Relaxed structures from a DFT study of a free-standing (110) film of 8 cation layers cut from polar orthorhombic (Pca21) Hf0.5Zr0.5O2; polar axis c, Hf and Zr in alternate planes, bare

They can include metastable forms, forms that only their symmetry keeps from distorting, and reference structures, such as a clean host or a free molecule. Many lattices were held, and may come from another functional. Learned potentials proposed many of the starting structures, and made any amorphous part.

A film (8 Hf, 32 O and 8 Zr atoms), relaxed in r2SCAN+rVV10:
48
Lattice="5.0607 0 0 0 7.2744 0 0 0 27" pbc="T T F"
O 2.88 0.872 6.996
O 0.04 5.273 6.978
O 2.482 5.365 7.149
Zr 1.23 3.667 7.393
O 0.408 1.733 7.507
Hf 1.312 7.011 7.463
O 3.045 3.279 8.281
Zr 3.747 1.418 8.731
Hf 3.78 5.227 8.717
O 5.029 6.906 9.076
O 0.5 4.06 9.174
O 2.481 6.959 9.177
O 5.048 1.795 10.568
O 3.069 4.638 10.579
O 2.51 1.889 10.675
Zr 1.219 0.078 10.879
Hf 1.265 3.536 11.022
O 0.566 5.501 11.463
O 3.098 7.041 11.888
Hf 3.781 1.71 12.369
Zr 3.771 5.222 12.498
O 5.046 3.371 12.7
O 0.535 0.636 12.787
O 2.518 3.488 12.785
O 3.065 1.151 14.211
O 5.048 5.574 14.213
O 2.515 5.691 14.297
Zr 1.24 3.839 14.5
Hf 1.251 0.077 14.629
O 0.567 2.021 15.108
O 3.098 3.561 15.533
Hf 3.795 5.526 15.975
Zr 3.75 1.709 16.12
O 5.04 7.173 16.322
O 0.54 4.425 16.419
O 2.517 7.268 16.43
O 5.012 2.105 17.82
O 3.031 5.002 17.823
O 2.499 2.157 17.923
Zr 1.217 0.372 18.267
Hf 1.251 3.837 18.28
O 0.515 5.786 18.715
O 2.943 0.057 19.487
Hf 3.843 2.054 19.536
Zr 3.761 5.397 19.604
O 5.014 3.7 19.848
O 0.352 0.92 20.002
O 2.573 3.791 20.022
